Relaxed structures from a DFT study of the Σ7 (321)[-111] symmetric tilt grain boundary in rock-salt TiN

They can include metastable forms and reference structures, such as a clean host or a free molecule. Learned potentials proposed many of the starting structures, and made any amorphous part.

One form of the boundary (44 N and 44 Ti atoms), relaxed in r2SCAN:
88
Lattice="4.8869 4.5713 0 -2.4434 4.5713 0 0 0 25.7566" pbc="T T T"
N 1.177 4.123 0.222
Ti 2.396 8.701 0.222
N 1.188 1.186 0.774
Ti 2.387 5.771 0.801
N -1.27 2.823 1.349
Ti 2.427 2.833 1.308
N 3.615 4.445 1.933
Ti -0.041 4.404 1.975
Ti -0.04 1.515 2.436
N 1.179 6.084 2.455
N 1.156 3.151 3.043
Ti 2.42 7.689 3.134
N -1.28 4.763 3.656
Ti 2.308 4.795 3.689
N 3.65 6.426 4.02
Ti -0.049 6.47 3.993
N 3.477 3.52 4.953
Ti -0.183 0.578 5.203
Ti -0.31 3.466 5.199
N 1.049 5.111 5.23
Ti -0.055 6.292 6.51
N 3.693 6.366 6.466
Ti 2.334 4.736 6.746
N -1.248 4.682 6.797
N 1.248 3.073 7.438
Ti 2.561 7.612 7.476
Ti 0.026 1.431 8.03
N 1.264 6.003 8.002
Ti 0.065 4.323 8.522
N 3.684 4.358 8.543
N -1.197 2.739 9.142
Ti 2.513 2.738 9.168
N -1.18 5.67 9.704
Ti 2.466 5.657 9.657
N 1.257 4.036 10.265
Ti 2.475 8.624 10.281
Ti 0.023 2.417 10.85
N 1.264 6.973 10.837
Ti 0.018 5.349 11.39
N 3.701 5.343 11.389
N -1.182 3.717 11.978
Ti 2.496 3.717 11.985
N 1.254 2.082 12.512
Ti 2.483 6.645 12.488
Ti 0.047 0.441 13.1
N 1.266 5.019 13.101
Ti 0.056 3.371 13.679
N 1.255 7.957 13.653
Ti 0.016 6.31 14.186
N 3.714 6.32 14.228
N -1.171 4.697 14.811
Ti 2.484 4.738 14.854
N 1.265 3.058 15.334
Ti 2.483 7.627 15.314
N 1.287 5.992 15.921
Ti 0.024 1.453 16.013
N 3.724 4.379 16.534
Ti 0.135 4.348 16.567
N -1.207 2.717 16.898
Ti 2.493 2.673 16.872
N -1.034 5.623 17.832
N 1.395 4.031 18.108
Ti 2.753 5.677 18.077
Ti 2.627 8.565 18.081
N -1.249 2.777 19.344
Ti 2.499 2.851 19.388
Ti 0.109 4.406 19.624
N 3.691 4.46 19.675
N 1.196 6.07 20.316
Ti -0.117 1.531 20.355
N 1.179 3.139 20.88
Ti 2.417 7.711 20.908
N -1.241 4.784 21.422
Ti 2.378 4.819 21.4
Ti -0.07 6.405 22.047
N 3.64 6.403 22.02
Ti -0.023 3.486 22.536
N 3.624 3.472 22.582
N 1.186 5.106 23.143
Ti -0.032 0.519 23.159
N 1.18 2.169 23.716
Ti 2.42 6.726 23.728
N -1.258 3.8 24.267
Ti 2.426 3.794 24.268
Ti -0.053 5.425 24.863
N 3.625 5.426 24.856
Ti -0.04 2.497 25.367
N 1.19 7.06 25.39

One form of the boundary (42 N and 42 Ti atoms), relaxed in r2SCAN:
84
Lattice="4.8869 4.5713 0 -2.4434 4.5713 0 0 0 24.841" pbc="T T T"
N -0.069 4.165 0.013
Ti 1.161 5.795 0.546
N -0.06 1.222 0.564
N 2.392 7.428 1.123
Ti 1.132 2.883 1.152
Ti -1.271 4.514 1.684
N 2.384 4.485 1.704
N -0.066 6.117 2.273
Ti 3.591 6.096 2.312
N -0.072 3.184 2.814
Ti 1.184 7.699 2.794
N -0.089 0.252 3.434
Ti 1.174 4.766 3.48
Ti 1.129 1.937 4.015
N 2.374 6.433 3.97
N 2.429 3.495 4.432
Ti -1.237 3.569 4.419
Ti 3.505 5.165 5.079
N -0.138 5.186 5.195
N -0.137 2.171 5.589
Ti 1.038 6.723 5.575
Ti 1.092 1.451 7.015
Ti -1.326 2.977 7.012
N 2.398 2.973 6.997
N 2.406 5.967 7.193
Ti 1.376 4.344 7.958
N 2.516 8.924 7.958
N 0.053 2.695 8.444
Ti 1.224 7.264 8.477
N 0.058 5.61 9.03
Ti 3.778 5.578 9.009
Ti -1.132 4.019 9.635
N 2.48 4.012 9.596
Ti 1.275 2.344 10.1
N 2.505 6.936 10.17
N 0.061 0.732 10.733
Ti 1.304 5.311 10.768
N 0.071 3.67 11.296
Ti 3.695 3.684 11.276
N 0.065 6.609 11.861
Ti 3.727 6.614 11.877
Ti -1.162 4.983 12.402
N 2.513 4.977 12.433
Ti 1.282 3.347 12.967
N 2.503 7.921 12.985
N 0.052 1.715 13.544
Ti 1.311 6.26 13.572
Ti 3.714 4.628 14.104
N 0.059 4.658 14.124
Ti -1.147 3.046 14.732
N 2.51 3.026 14.693
Ti 1.259 1.443 15.214
N 2.515 5.959 15.235
Ti 1.27 4.376 15.9
N 2.533 8.89 15.855
N 0.069 2.709 16.391
Ti 1.314 7.206 16.435
Ti 3.68 5.573 16.84
N 0.014 5.647 16.852
Ti -1.061 3.978 17.499
N 2.581 3.957 17.616
Ti 1.406 2.42 17.996
N 2.58 6.972 18.009
N 0.045 6.169 19.418
Ti 3.769 6.166 19.433
Ti 1.352 7.691 19.436
N 0.037 3.175 19.613
N -0.073 0.218 20.378
Ti 1.068 4.799 20.378
Ti 1.22 1.879 20.897
N 2.39 6.448 20.865
Ti -1.334 3.565 21.43
N 2.385 3.533 21.45
N -0.036 5.131 22.016
Ti 3.576 5.123 22.056
Ti 1.168 6.798 22.521
N -0.062 2.207 22.591
Ti 1.14 3.832 23.189
N 2.383 8.41 23.153
Ti -1.251 5.459 23.697
N 2.373 5.472 23.717
Ti -1.284 2.528 24.298
N 2.378 2.533 24.282
Ti 3.606 4.16 24.823

One form of the boundary (124 N and 124 Ti atoms), relaxed in r2SCAN:
248
Lattice="7.3304 0 0 0 13.7138 0 0 0 24.4017" pbc="T T T"
Ti 1.173 8.518 0.045
N 4.849 8.512 0.03
N 2.431 13.081 0.004
Ti 3.638 1.027 0.534
N 7.309 1.009 0.559
Ti 1.178 5.606 0.585
N 4.85 5.59 0.564
N 2.416 10.135 0.593
Ti 6.103 10.133 0.574
N 4.865 2.649 1.109
N 7.319 11.774 1.128
Ti 1.175 2.657 1.16
N 2.407 7.211 1.17
Ti 6.053 7.227 1.181
Ti 3.636 11.769 1.173
Ti 6.105 4.301 1.633
Ti 1.227 13.428 1.627
N 2.404 4.29 1.69
Ti 3.633 8.828 1.734
N 4.854 13.423 1.685
N 7.291 8.833 1.759
N 2.41 1.332 2.261
Ti 6.094 1.292 2.29
N 7.292 5.906 2.291
N 4.863 10.473 2.284
Ti 3.599 5.901 2.362
Ti 1.194 10.414 2.357
Ti 3.64 2.988 2.771
N 7.308 2.967 2.786
N 2.419 12.113 2.794
Ti 6.11 12.125 2.794
Ti 1.21 7.549 2.853
N 4.838 7.549 2.921
Ti 3.683 0.014 3.417
N 7.292 0.05 3.36
N 4.842 4.591 3.351
Ti 6.014 9.255 3.408
Ti 1.222 4.562 3.454
N 2.391 9.17 3.502
N 4.836 1.645 3.978
Ti 1.107 1.674 4.01
Ti 5.943 6.121 3.985
Ti 3.553 10.828 4.018
N 7.298 10.796 4.002
N 2.399 6.216 4.057
N 2.442 3.309 4.343
Ti 6.074 3.3 4.294
Ti 1.192 12.493 4.308
N 4.892 12.481 4.335
Ti 3.732 7.943 4.581
N 7.145 4.949 5.322
N 4.8 9.599 5.263
N 2.245 0.423 5.366
Ti 5.799 0.364 5.524
Ti 3.486 2.047 5.521
N 7.157 1.995 5.537
N 4.743 6.502 5.528
Ti 1.045 9.607 5.485
N 2.322 11.207 5.549
Ti 5.963 11.217 5.522
Ti 3.391 4.976 5.605
Ti 1.061 6.525 5.567
N 0.022 7.861 6.561
N 2.445 3.234 6.772
Ti 6.048 3.218 6.795
Ti 1.192 12.384 6.803
N 4.922 12.431 6.75
Ti 1.105 1.626 7.029
N 2.336 6.078 7.046
Ti 5.959 6.252 7.029
Ti 3.563 10.723 7.041
N 4.86 1.595 7.092
N 7.318 10.756 7.081
N 4.881 4.57 7.679
N 2.451 9.143 7.673
Ti 6.223 9.05 7.692
N 0.007 13.697 7.727
Ti 3.77 13.661 7.743
Ti 1.292 4.459 7.772
Ti 1.33 7.528 8.18
N 0.013 2.901 8.29
Ti 3.671 2.908 8.311
N 4.956 7.482 8.256
N 2.488 12.043 8.272
Ti 6.124 12.048 8.289
Ti 3.694 5.861 8.707
Ti 6.161 1.246 8.805
N 2.454 1.268 8.83
N 0.011 5.849 8.798
Ti 1.252 10.402 8.8
N 4.902 10.394 8.772
Ti 3.747 8.739 9.287
N 0.032 8.776 9.341
N 2.458 4.232 9.399
Ti 6.144 4.234 9.443
Ti 1.28 13.366 9.444
N 4.897 13.354 9.402
Ti 1.229 2.57 9.935
Ti 6.164 7.123 9.946
N 2.485 7.156 9.918
Ti 3.66 11.699 9.917
N 4.909 2.589 9.976
N 0.03 11.718 9.961
N 0.019 0.946 10.531
Ti 1.251 5.545 10.53
N 4.912 5.531 10.513
N 2.483 10.068 10.493
Ti 6.125 10.078 10.518
Ti 3.702 0.96 10.556
Ti 1.24 8.463 11.027
N 0.03 3.897 11.094
Ti 3.667 3.918 11.08
N 4.924 8.444 11.058
N 2.48 13.022 11.084
Ti 6.117 13.019 11.073
Ti 3.703 6.836 11.635
Ti 1.245 11.398 11.649
N 4.914 11.381 11.635
N 2.466 2.268 11.658
Ti 6.125 2.268 11.657
N 0.049 6.823 11.669
Ti 1.26 0.618 12.189
N 4.899 0.633 12.205
N 2.481 5.202 12.231
Ti 6.158 5.196 12.246
Ti 3.703 9.743 12.177
N 0.022 9.753 12.179
Ti 3.693 12.687 12.735
Ti 1.228 3.58 12.775
N 4.914 3.579 12.794
N 2.481 8.124 12.765
Ti 6.152 8.108 12.786
N 0.021 12.705 12.759
N 0.012 1.94 13.329
N 2.465 11.064 13.31
Ti 3.695 1.945 13.374
Ti 1.277 6.486 13.381
N 4.923 6.502 13.371
Ti 6.155 11.057 13.36
Ti 6.103 0.286 13.828
Ti 1.225 9.413 13.834
N 2.477 0.291 13.886
Ti 3.698 4.886 13.935
N 4.926 9.424 13.891
N 0.039 4.881 13.96
N 2.467 3.241 14.485
N 0.039 7.808 14.492
Ti 1.237 12.422 14.491
N 4.92 12.381 14.462
Ti 6.136 3.3 14.558
Ti 3.731 7.812 14.562
Ti 1.22 1.588 14.995
N 4.911 1.601 14.995
N 0.022 10.747 14.986
Ti 3.69 10.726 14.971
N 2.493 6.165 15.122
Ti 6.121 6.165 15.054
Ti 1.316 4.458 15.609
N 2.488 9.123 15.552
N 0.038 13.664 15.561
Ti 3.647 13.7 15.618
N 4.939 4.544 15.703
Ti 6.108 9.152 15.655
N 0.033 2.918 16.203
Ti 3.778 2.886 16.219
Ti 1.388 7.593 16.185
Ti 6.223 12.04 16.21
N 2.494 12.069 16.178
N 4.931 7.497 16.258
N 2.438 1.233 16.536
Ti 6.138 1.221 16.509
Ti 1.256 10.414 16.495
N 4.888 10.404 16.544
Ti 3.598 5.771 16.781
N 2.53 4.115 17.464
N 0.186 8.765 17.523
N 5.085 13.29 17.567
Ti 1.367 2.497 17.722
N 5.008 2.507 17.749
Ti 6.285 4.107 17.686
N 2.587 7.212 17.729
N 0.173 11.719 17.738
Ti 3.845 11.666 17.722
Ti 1.531 13.35 17.725
Ti 6.27 7.189 17.767
Ti 3.939 8.738 17.806
N 7.308 5.853 18.762
N 2.408 1.282 18.951
Ti 6.138 1.33 19.004
Ti 1.282 10.496 18.995
N 4.886 10.479 18.973
Ti 3.767 2.991 19.242
Ti 1.371 7.462 19.23
N 4.995 7.636 19.247
Ti 6.225 12.087 19.229
N 0.012 2.958 19.282
N 2.47 12.119 19.293
N 7.323 0.017 19.927
Ti 3.56 0.052 19.944
N 4.879 4.571 19.874
Ti 1.107 4.664 19.893
N 2.449 9.144 19.88
Ti 6.038 9.254 19.973
Ti 6 6.186 20.381
Ti 1.206 1.666 20.49
N 4.843 1.671 20.473
N 2.375 6.232 20.456
Ti 3.659 10.806 20.512
N 7.317 10.813 20.49
Ti 3.636 7.853 20.908
N 2.429 3.32 20.973
Ti 6.078 3.312 21.001
N 7.319 7.865 20.998
N 4.876 12.446 21.031
Ti 1.17 12.468 21.005
N 7.298 4.938 21.542
Ti 3.584 4.975 21.488
Ti 6.05 0.347 21.645
N 2.433 0.36 21.603
Ti 1.187 9.48 21.644
N 4.872 9.482 21.599
Ti 3.67 2.015 22.118
Ti 1.166 6.591 22.147
N 4.845 6.558 22.119
Ti 6.101 11.144 22.135
N 7.301 1.996 22.162
N 2.422 11.124 22.177
Ti 1.205 3.635 22.718
N 4.848 3.646 22.694
N 2.418 8.183 22.714
Ti 6.079 8.168 22.731
N 7.311 12.768 22.732
Ti 3.629 12.754 22.757
Ti 6.09 5.251 23.228
Ti 1.214 0.695 23.274
N 4.851 0.692 23.285
N 2.406 5.269 23.259
Ti 3.663 9.795 23.281
N 7.301 9.817 23.295
N 2.417 2.333 23.836
Ti 6.085 2.316 23.85
Ti 3.627 6.878 23.836
N 7.281 6.89 23.87
Ti 1.205 11.446 23.858
N 4.864 11.446 23.859
Ti 3.627 3.97 24.378
N 7.309 3.961 24.38
Ti 6.071 13.096 24.39

One form of the boundary (42 N and 42 Ti atoms), relaxed in r2SCAN:
84
Lattice="4.8869 4.5713 0 -2.4434 4.5713 0 0 0 25.0273" pbc="T T T"
Ti 3.659 3.464 0.025
Ti 1.233 5.092 0.54
N -0.013 0.528 0.578
N 2.445 6.739 1.106
Ti 1.183 2.141 1.182
Ti -1.179 3.838 1.632
N 2.426 3.814 1.708
Ti 3.599 5.531 2.214
N -0.016 5.432 2.272
N 0.011 2.464 2.846
Ti 1.09 6.98 2.758
Ti 1.309 4.162 3.331
N 2.379 5.842 4.05
Ti -1.333 2.829 4.303
N 2.364 2.847 4.305
Ti 1.095 1.324 4.424
N 2.443 8.665 5.262
Ti 1.111 6.974 5.744
N -0.096 2.342 5.757
N -0.045 5.381 6.277
Ti 3.699 5.219 6.352
N 2.474 3.69 6.918
Ti -1.152 3.768 6.867
Ti 1.206 2.14 7.37
N 2.432 6.635 7.418
Ti 1.249 4.981 7.912
N -0.01 0.446 7.984
N 0.001 3.388 8.561
Ti 1.226 7.916 8.602
N 0.002 6.315 9.11
Ti 3.635 6.323 9.109
Ti -1.216 4.701 9.647
N 2.444 4.683 9.675
Ti 1.214 3.072 10.225
N 2.464 7.626 10.259
N 0.01 1.422 10.816
Ti 1.245 5.982 10.811
Ti 3.68 4.345 11.372
N -0.007 4.367 11.368
Ti -1.224 2.734 11.946
N 2.447 2.727 11.937
Ti -1.215 5.679 12.539
N 2.446 5.67 12.503
Ti 1.211 4.051 13.054
N 2.456 8.614 13.092
N -0.001 2.404 13.62
Ti 1.261 7.002 13.695
Ti 3.622 5.305 14.145
N 0.017 5.329 14.222
Ti -1.155 3.611 14.728
N 2.46 3.711 14.786
Ti 1.353 2.163 15.272
N 2.433 6.679 15.359
Ti 1.135 4.981 15.844
N 0.065 3.3 16.564
N 0.08 6.296 16.819
Ti 3.776 6.314 16.817
Ti 1.348 7.819 16.938
N 0.001 0.478 17.776
Ti 1.333 2.169 18.257
N 2.539 6.8 18.27
N 2.488 3.761 18.79
Ti -1.255 3.924 18.866
Ti 3.595 5.375 19.381
N -0.03 5.452 19.432
N 0.011 2.508 19.932
Ti 1.237 7.003 19.884
Ti 1.194 4.161 20.426
N 2.453 8.697 20.497
Ti 1.218 1.227 21.115
N 2.442 5.755 21.075
Ti -1.191 2.82 21.623
N 2.442 2.828 21.624
Ti 3.659 4.442 22.161
N -0.001 4.459 22.189
Ti 1.23 6.071 22.739
N -0.02 1.517 22.773
Ti 1.199 3.16 23.324
N 2.433 7.721 23.329
Ti -1.237 4.797 23.886
N 2.451 4.775 23.881
N -0.004 6.415 24.451
Ti 3.667 6.409 24.46
N -0.002 3.473 25.017

One form of the boundary (86 N and 86 Ti atoms), relaxed in r2SCAN:
172
Lattice="12.2173 4.5713 0 -2.4434 4.5713 0 0 0 25.3798" pbc="T T T"
N -0.032 1.402 0.425
Ti 3.633 1.385 0.436
N 4.869 5.96 0.409
Ti 8.551 5.978 0.374
N 4.861 3.016 0.987
Ti 1.163 3.057 1.029
Ti 6.068 7.6 0.955
N 9.752 7.606 0.983
Ti 6.085 4.666 1.517
N 9.774 4.655 1.516
Ti -1.26 4.68 1.588
N 2.388 4.655 1.594
Ti 3.601 6.29 2.105
N 7.314 6.291 2.073
Ti 10.972 6.301 2.148
N 2.393 1.717 2.17
N 7.309 3.343 2.634
Ti 3.641 3.31 2.655
N -0.043 3.368 2.727
Ti 8.536 7.903 2.709
N 4.84 4.987 3.22
Ti 8.554 4.976 3.171
N -0.04 0.425 3.3
Ti 1.189 4.959 3.401
N 4.84 2.035 3.842
Ti 6.097 6.597 3.795
N 9.731 6.611 3.821
Ti 1.142 2.09 3.945
Ti 6.08 3.682 4.307
N 7.338 8.228 4.331
Ti -1.201 3.728 4.391
N 2.449 3.677 4.363
Ti 3.7 5.267 4.883
N 7.273 5.315 4.883
Ti 10.883 5.357 4.877
N -0.09 5.364 5.052
Ti 3.489 2.415 5.539
N 4.829 6.938 5.503
Ti 8.373 6.868 5.52
N -0.127 2.303 5.553
Ti 8.489 3.99 5.796
N 4.892 4.067 5.848
Ti 1.07 1.383 6.925
Ti -1.391 2.821 7.047
Ti 5.816 5.739 7.033
N 7.164 7.364 7.042
N 2.369 2.858 7.063
Ti 5.972 2.896 7.08
N 9.616 5.764 7.108
N 2.386 5.871 7.352
Ti 1.358 4.257 8.044
N 9.797 8.754 8.016
N 4.951 4.192 8.251
Ti 8.543 4.164 8.269
N -0.012 2.52 8.482
Ti 8.47 7.078 8.534
Ti 3.625 2.54 8.592
N 4.894 7.081 8.617
Ti 11.084 5.384 9.086
N 0.022 5.454 9.105
Ti 3.719 5.456 9.132
N 7.342 5.454 9.215
Ti -1.178 3.843 9.695
N 2.433 3.854 9.698
N 9.815 3.821 9.761
Ti 6.142 3.851 9.817
Ti 1.226 2.174 10.173
N 4.906 2.199 10.305
Ti 6.163 6.719 10.277
N 9.794 6.763 10.256
N 0.025 0.561 10.818
Ti 1.255 5.138 10.861
N 4.905 5.145 10.888
Ti 8.62 5.147 10.92
N 0.022 3.5 11.382
Ti 3.647 3.519 11.399
Ti 8.569 8.085 11.397
N 7.379 3.509 11.464
N 2.448 1.871 11.943
N 7.377 6.44 12.02
Ti 11.018 6.443 11.961
Ti 3.695 6.451 12.012
Ti -1.2 4.808 12.517
N 2.461 4.809 12.545
Ti 6.127 4.827 12.599
N 9.831 4.803 12.586
Ti 1.222 3.165 13.064
N 4.905 3.183 13.099
N 9.806 7.74 13.115
Ti 6.141 7.758 13.126
Ti 3.706 1.542 13.645
N 0.022 1.537 13.673
N 4.913 6.127 13.677
Ti 8.61 6.085 13.719
N 0 4.488 14.206
Ti 3.689 4.477 14.207
N 7.386 4.487 14.284
Ti 11.033 4.463 14.278
Ti -1.198 2.842 14.838
N 2.46 2.852 14.763
Ti 6.173 2.853 14.794
N 7.381 7.425 14.86
N 2.465 5.799 15.324
Ti 6.132 5.833 15.344
Ti 1.238 1.24 15.399
N 9.817 5.774 15.417
Ti 1.22 4.167 15.86
N 4.934 4.156 15.909
N 9.814 8.717 15.989
Ti 8.585 4.183 16.091
N 0.042 2.531 16.511
Ti 3.677 2.546 16.485
N 4.934 7.108 16.532
Ti 8.632 7.052 16.635
N 2.435 0.914 17.021
Ti 3.694 5.461 16.997
Ti 10.975 5.414 17.081
N 7.325 5.465 17.053
Ti -1.109 3.786 17.567
N 2.501 3.828 17.573
Ti 6.074 3.876 17.572
N 9.864 3.778 17.741
N 4.945 2.204 18.193
Ti 1.401 2.274 18.21
Ti 6.285 6.727 18.228
N 9.901 6.84 18.243
N 4.882 5.075 18.538
Ti 1.285 5.152 18.485
Ti 8.704 7.759 19.615
N 2.61 1.779 19.732
Ti 3.957 3.404 19.722
Ti 11.165 6.322 19.737
N 0.157 3.378 19.798
Ti 3.802 6.246 19.77
N 7.405 6.284 19.753
N 7.388 3.272 20.042
N -0.023 0.389 20.705
Ti 8.416 4.885 20.733
N 4.823 4.951 20.941
Ti 1.231 4.979 20.958
Ti 1.304 2.064 21.224
N 9.786 6.623 21.172
N 4.88 2.062 21.306
Ti 6.148 6.602 21.282
Ti 6.055 3.687 21.822
N 9.752 3.688 21.795
Ti -1.31 3.759 21.776
N 2.432 3.689 21.905
N 7.341 5.289 22.388
Ti 10.952 5.3 22.385
N -0.041 5.321 22.451
Ti 3.632 5.292 22.507
N -0.021 2.38 22.946
Ti 8.548 6.968 22.863
Ti 3.611 2.423 22.966
N 4.867 6.944 22.995
N 9.749 8.582 23.508
Ti 1.154 3.995 23.61
N 4.868 3.998 23.578
Ti 8.518 4.005 23.551
Ti 1.204 1.058 24.087
Ti 6.127 5.623 24.089
N 9.752 5.642 24.072
N 2.395 5.634 24.153
N 7.326 7.271 24.633
Ti -1.244 2.699 24.651
N 2.397 2.703 24.71
Ti 6.078 2.691 24.702
N 7.312 4.333 25.235
Ti 10.974 4.335 25.207
N -0.057 4.34 25.276
Ti 3.647 4.315 25.288

The boundary's supercell (132 N and 132 Ti atoms), relaxed in r2SCAN:
264
Lattice="9.7738 -4.5713 0 2.4434 9.1426 0 0 0 25.7566" pbc="T T T"
N 3.62 -0.451 0.221
Ti 7.283 -0.444 0.22
N 1.176 4.12 0.221
Ti 4.84 4.128 0.219
N 8.507 4.12 0.221
Ti 2.395 8.699 0.22
Ti 7.271 -3.372 0.802
N 1.188 1.183 0.775
Ti 4.827 1.199 0.802
N 8.518 1.183 0.775
Ti 2.384 5.77 0.802
N 6.075 5.754 0.775
N 8.502 -1.753 1.349
Ti 4.868 -1.742 1.311
Ti 2.425 2.83 1.311
N 6.059 2.819 1.349
Ti 9.755 2.83 1.311
N 3.615 7.39 1.349
N 6.057 -0.13 1.933
N 3.614 4.442 1.933
N 10.944 4.442 1.933
Ti 2.402 -0.17 1.973
Ti 9.733 -0.17 1.973
Ti 7.289 4.402 1.973
Ti 9.732 -3.06 2.436
Ti 7.289 1.512 2.436
Ti 4.845 6.083 2.436
N 3.622 1.508 2.455
N 10.952 1.508 2.455
N 8.509 6.08 2.455
N 3.596 -1.424 3.045
N 1.153 3.148 3.045
N 8.484 3.148 3.045
Ti 7.305 -1.458 3.13
Ti 4.862 3.113 3.13
Ti 2.419 7.684 3.13
N 1.161 0.188 3.657
Ti 4.748 0.22 3.689
N 8.491 0.188 3.657
Ti 2.305 4.791 3.69
N 6.048 4.759 3.657
Ti 9.635 4.791 3.689
N 8.536 -2.721 4.019
N 6.092 1.85 4.019
Ti 2.392 1.893 3.992
Ti 9.722 1.893 3.992
N 3.649 6.421 4.019
Ti 7.279 6.465 3.992
N 5.921 -1.054 4.958
N 3.477 3.518 4.958
N 10.807 3.518 4.959
Ti 9.587 -3.995 5.203
Ti 9.464 -1.107 5.197
N 3.489 0.536 5.231
N 10.819 0.536 5.23
Ti 7.143 0.575 5.202
Ti 7.02 3.464 5.198
Ti 4.7 5.147 5.203
N 8.376 5.107 5.231
Ti 4.577 8.036 5.197
N 8.579 -2.776 6.466
Ti 2.387 1.72 6.51
Ti 9.717 1.721 6.509
N 6.135 1.795 6.466
Ti 7.274 6.292 6.509
N 3.692 6.366 6.466
N 1.195 0.111 6.796
N 8.525 0.111 6.796
Ti 4.774 0.168 6.751
Ti 2.331 4.739 6.75
N 6.082 4.683 6.796
Ti 9.661 4.739 6.751
N 3.689 -1.497 7.436
N 1.246 3.074 7.436
N 8.576 3.074 7.436
Ti 7.446 -1.528 7.479
Ti 5.003 3.043 7.479
Ti 2.559 7.614 7.479
Ti 9.798 -3.135 8.03
N 3.707 1.434 8.003
Ti 7.355 1.437 8.03
N 11.037 1.434 8.003
Ti 4.911 6.008 8.03
N 8.594 6.006 8.002
Ti 2.508 -0.245 8.525
N 6.127 -0.211 8.543
Ti 9.838 -0.245 8.525
Ti 7.395 4.326 8.525
N 3.683 4.36 8.543
N 11.014 4.36 8.543
N 8.576 -1.83 9.142
N 6.133 2.741 9.142
N 3.69 7.313 9.142
Ti 4.957 -1.833 9.166
Ti 2.513 2.738 9.166
Ti 9.844 2.739 9.166
N 1.263 1.1 9.704
Ti 4.909 1.087 9.658
N 8.593 1.1 9.704
Ti 2.466 5.658 9.658
N 6.15 5.672 9.704
Ti 9.796 5.658 9.658
N 3.701 -0.533 10.266
Ti 7.362 -0.516 10.279
N 1.258 4.039 10.266
N 8.588 4.039 10.266
Ti 4.918 4.055 10.28
Ti 2.475 8.626 10.28
N 6.151 -2.166 10.838
Ti 9.796 -2.15 10.847
N 3.707 2.405 10.838
Ti 7.353 2.422 10.847
N 11.038 2.405 10.837
Ti 4.909 6.993 10.847
N 8.588 -3.797 11.39
Ti 2.461 0.782 11.394
N 6.145 0.774 11.39
Ti 9.791 0.783 11.394
N 3.701 5.345 11.39
Ti 7.348 5.354 11.394
Ti 4.939 -0.851 11.984
N 8.593 -0.85 11.977
Ti 2.495 3.72 11.984
N 6.149 3.721 11.977
Ti 9.826 3.72 11.984
N 3.706 8.292 11.977
Ti 7.371 -2.494 12.49
N 1.254 2.085 12.513
Ti 4.928 2.078 12.49
N 8.584 2.085 12.513
Ti 2.484 6.649 12.49
N 6.14 6.656 12.513
Ti 9.822 -4.127 13.098
Ti 7.378 0.443 13.098
N 3.711 0.451 13.099
N 11.041 0.451 13.099
Ti 4.934 5.015 13.098
N 8.597 5.023 13.099
N 6.143 -1.183 13.653
Ti 9.833 -1.199 13.68
N 3.699 3.388 13.653
Ti 7.39 3.372 13.68
N 11.03 3.388 13.653
Ti 4.946 7.943 13.68
N 8.602 -2.819 14.228
Ti 2.462 1.742 14.189
Ti 9.792 1.741 14.189
N 6.158 1.753 14.228
N 3.715 6.324 14.228
Ti 7.35 6.313 14.189
N 1.273 0.13 14.811
N 8.604 0.13 14.811
N 6.16 4.701 14.811
Ti 4.928 0.17 14.852
Ti 2.485 4.741 14.851
Ti 9.815 4.741 14.851
N 3.708 -1.509 15.334
Ti 7.372 -1.511 15.315
N 1.265 3.063 15.334
Ti 4.928 3.059 15.315
N 8.595 3.063 15.334
Ti 2.485 7.631 15.315
N 3.734 1.424 15.923
N 11.064 1.424 15.923
N 8.621 5.995 15.923
Ti 9.798 -3.113 16.008
Ti 7.355 1.458 16.009
Ti 4.912 6.03 16.009
N 6.169 -0.188 16.535
N 3.726 4.384 16.535
N 11.056 4.384 16.535
Ti 2.582 -0.22 16.568
Ti 9.913 -0.22 16.568
Ti 7.469 4.352 16.568
Ti 4.938 -1.894 16.87
N 8.569 -1.85 16.898
Ti 2.495 2.678 16.87
N 6.125 2.721 16.898
Ti 9.825 2.678 16.87
N 3.682 7.292 16.898
N 1.41 1.053 17.837
N 8.74 1.053 17.837
N 6.297 5.625 17.836
Ti 7.64 -3.464 18.075
Ti 7.517 -0.576 18.081
N 3.841 -0.536 18.109
Ti 5.197 1.108 18.076
N 1.398 4.035 18.109
Ti 5.074 3.996 18.081
N 8.728 4.036 18.109
Ti 2.754 5.679 18.075
Ti 2.631 8.567 18.081
N 8.525 -1.795 19.344
N 6.082 2.776 19.344
N 3.638 7.347 19.344
Ti 4.944 -1.72 19.388
Ti 2.5 2.851 19.388
Ti 9.831 2.851 19.388
Ti 2.556 -0.168 19.629
Ti 9.886 -0.168 19.629
Ti 7.443 4.403 19.629
N 6.136 -0.111 19.674
N 3.692 4.46 19.674
N 11.023 4.46 19.674
N 3.642 1.497 20.314
N 10.972 1.497 20.314
N 8.528 6.068 20.315
Ti 9.658 -3.043 20.357
Ti 7.215 1.528 20.357
Ti 4.771 6.1 20.358
N 3.623 -1.434 20.881
Ti 7.306 -1.437 20.908
N 1.18 3.137 20.881
Ti 4.863 3.134 20.908
N 8.51 3.137 20.881
Ti 2.419 7.706 20.908
N 1.204 0.211 21.421
Ti 4.822 0.245 21.403
N 8.534 0.211 21.421
Ti 2.379 4.816 21.403
N 6.09 4.783 21.421
Ti 9.709 4.816 21.403
N 8.528 -2.741 22.02
Ti 2.373 1.833 22.044
N 6.084 1.83 22.02
Ti 9.704 1.833 22.044
N 3.641 6.401 22.02
Ti 7.261 6.404 22.044
Ti 2.421 -1.087 22.536
Ti 9.751 -1.087 22.537
Ti 7.308 3.485 22.537
N 6.068 -1.1 22.582
N 3.624 3.471 22.582
N 10.955 3.471 22.583
N 3.629 0.533 23.144
N 10.96 0.533 23.144
N 8.516 5.104 23.144
Ti 9.743 -4.055 23.158
Ti 7.299 0.516 23.158
Ti 4.855 5.087 23.158
Ti 7.308 -2.422 23.725
Ti 4.865 2.15 23.726
N 1.18 2.166 23.716
N 8.51 2.166 23.716
Ti 2.421 6.721 23.726
N 6.067 6.737 23.716
Ti 4.87 -0.782 24.272
N 8.516 -0.774 24.268
Ti 2.426 3.789 24.272
N 6.072 3.797 24.268
Ti 9.756 3.789 24.272
N 3.629 8.369 24.268
N 8.511 -3.721 24.855
Ti 2.392 0.851 24.862
N 6.068 0.85 24.855
Ti 9.722 0.852 24.862
N 3.625 5.422 24.855
Ti 7.278 5.423 24.862
N 6.077 -2.085 25.391
Ti 9.733 -2.078 25.368
N 3.633 2.486 25.391
Ti 7.29 2.493 25.369
N 10.964 2.486 25.391
Ti 4.847 7.065 25.368
